Relaxed crystal structures

SrO2 (I4/m), relaxed in r2SCAN:
{"group": "I4/m", "cell": {"a": 9.684, "c": 4.878}, "sites": [["Sr", "8h", 0.3407, 0.1305, 0], ["O", "8h", 0.1155, 0.257, 0], ["O", "8h", 0.1372, 0.4091, 0]]}

SrO2 (Cmcm), relaxed in r2SCAN:
{"group": "Cmcm", "cell": {"a": 3.918, "b": 6.605, "c": 14.883}, "sites": [["Sr", "8f", 0, 0.3345, 0.0968], ["O", "4a", 0, 0, 0], ["O", "8f", 0, 0.6828, 0.1706], ["O", "4c", 0, 0.5588, 0.25]]}

SrO2 (P42), relaxed in r2SCAN:
{"group": "P4_2", "cell": {"a": 6.607, "c": 5.881}, "sites": [["Sr", "4d", 0.2126, 0.1663, 0], ["O", "2a", 0, 0, 0.2516], ["O", "4d", 0.4203, 0.8381, 0.1291], ["O", "2c", 0, 0.5, 0.7749]]}

SrO2 (R-3), relaxed in r2SCAN:
{"group": "R-3", "cell": {"a": 10.408, "c": 12.059}, "sites": [["Sr", "18f", 0.7626, -0.0057, 0.258], ["O", "18f", -0.0044, 0.2563, 0.2329], ["O", "18f", -0.0083, 0.1793, 0.339]]}

SrO2 (C2), relaxed in r2SCAN:
{"group": "C2", "cell": {"a": 6.545, "b": 3.84, "c": 11.026, "beta": 87.36}, "sites": [["Sr", "2a", 0, 0, 0], ["Sr", "4c", 0.6412, 0.0069, 0.2629], ["O", "4c", 0.3235, -0.0026, 0.131], ["O", "4c", -0.0223, 0.0188, 0.3629], ["O", "4c", 0.9251, 0.7678, 0.453]]}

SrO2 (P1), relaxed in r2SCAN:
{"group": "P1", "cell": {"a": 3.799, "b": 3.801, "c": 10.855, "alpha": 93.12, "beta": 93.95, "gamma": 118.86}, "sites": [["Sr", "1a", 0, 0, 0], ["Sr", "1a", 0.138, 0.49, 0.4644], ["Sr", "1a", 0.564, 0.2485, 0.7322], ["O", "1a", 0.2761, 0.2129, 0.2567], ["O", "1a", 0.2763, 0.6248, 0.8651], ["O", "1a", 0.4418, 0.1085, 0.3603], ["O", "1a", 0.6, 0.5327, 0.2008], ["O", "1a", 0.7109, 0.3566, 0.1024], ["O", "1a", 0.8466, 0.8739, 0.5978]]}

SrO2 (C2), relaxed in r2SCAN:
{"group": "C2", "cell": {"a": 6.584, "b": 3.748, "c": 15.14, "beta": 99.69}, "sites": [["Sr", "4c", 0.3713, 0.0088, 0.0975], ["Sr", "4c", 0.1122, 0, 0.2929], ["O", "2a", 0, 0.0096, 0], ["O", "4c", 0.7431, 0.0106, 0.1949], ["O", "4c", 0.4652, 0.001, 0.3684], ["O", "4c", 0.6052, 0.1147, 0.4455], ["O", "2b", 0, 0.8327, 0.5]]}

SrO2 (C2), relaxed in r2SCAN:
{"group": "C2", "cell": {"a": 6.455, "b": 3.787, "c": 18.842, "beta": 84.06}, "sites": [["Sr", "2a", 0, 0, 0], ["Sr", "4c", 0.6195, 0, 0.1557], ["Sr", "4c", 0.2423, 0.0006, 0.3118], ["O", "4c", 0.3095, 0, 0.0779], ["O", "4c", 0.9281, 0, 0.2336], ["O", "4c", 0.5664, 0.0039, 0.3739], ["O", "4c", 0.4173, -0.0131, 0.4396], ["O", "4c", 0.4092, 0.6771, 0.4662]]}

SrO2 (P1), relaxed in r2SCAN:
{"group": "P1", "cell": {"a": 3.762, "b": 3.77, "c": 14.932, "alpha": 88.62, "beta": 82.93, "gamma": 60.86}, "sites": [["Sr", "1a", 0, 0, 0], ["Sr", "1a", 0.0934, 0.4062, 0.3925], ["Sr", "1a", 0.443, 0.2945, 0.8033], ["Sr", "1a", 0.5519, 0.7022, 0.1962], ["O", "1a", 0.1433, 0.9388, 0.725], ["O", "1a", 0.278, 0.3516, 0.0969], ["O", "1a", 0.3274, 0.0431, 0.6434], ["O", "1a", 0.3802, 0.7743, 0.4666], ["O", "1a", 0.5649, 0.4946, 0.5291], ["O", "1a", 0.666, 0.7292, 0.6092], ["O", "1a", 0.7259, 0.6502, 0.9007], ["O", "1a", 0.8321, 0.0538, 0.2929]]}

SrO2 (P1), relaxed in r2SCANh:
{"group": "P1", "cell": {"a": 3.742, "b": 3.77, "c": 14.988, "alpha": 89.12, "beta": 83.12, "gamma": 60.62}, "sites": [["Sr", "1a", 0, 0, 0], ["Sr", "1a", 0.0923, 0.4234, 0.3912], ["Sr", "1a", 0.443, 0.286, 0.8042], ["Sr", "1a", 0.551, 0.71, 0.1953], ["O", "1a", 0.1593, 0.9193, 0.7277], ["O", "1a", 0.2767, 0.3552, 0.0975], ["O", "1a", 0.2444, 0.1002, 0.6505], ["O", "1a", 0.3767, 0.7956, 0.4664], ["O", "1a", 0.5319, 0.5755, 0.543], ["O", "1a", 0.6141, 0.8127, 0.6001], ["O", "1a", 0.7263, 0.646, 0.9021], ["O", "1a", 0.8293, 0.0646, 0.2928]]}

SrO2 (C2), relaxed in r2SCAN:
{"group": "C2", "cell": {"a": 6.52, "b": 3.726, "c": 26.297, "beta": 91.81}, "sites": [["Sr", "2a", 0, 0, 0], ["Sr", "4c", 0.6812, 0.0001, 0.1113], ["Sr", "4c", 0.3622, 0.0007, 0.2226], ["Sr", "4c", 0.0421, 0.0079, 0.3343], ["O", "4c", 0.3406, 0, 0.0556], ["O", "4c", 0.0218, -0.0001, 0.1669], ["O", "4c", 0.7033, -0.0009, 0.2782], ["O", "4c", 0.3781, 0.0166, 0.3788], ["O", "4c", 0.4233, 0.8234, 0.4281], ["O", "4c", 0.6078, 0.871, 0.4431], ["O", "4c", 0.5893, 0.2214, 0.4948]]}

SrO2 (C2), relaxed in r2SCAN:
{"group": "C2", "cell": {"a": 6.572, "b": 3.762, "c": 18.44, "beta": 99.44}, "sites": [["Sr", "2a", 0, 0, 0], ["Sr", "4c", 0.0936, 0.5007, 0.8402], ["Sr", "4c", 0.186, 0.0065, 0.6796], ["O", "4c", 0.0205, 0.497, 0.3907], ["O", "4c", 0.0914, 0.1917, 0.5021], ["O", "4c", 0.1098, 0.9985, 0.2395], ["O", "4c", 0.1667, 0.4908, 0.5897], ["O", "4c", 0.2032, 0.4997, 0.0799]]}
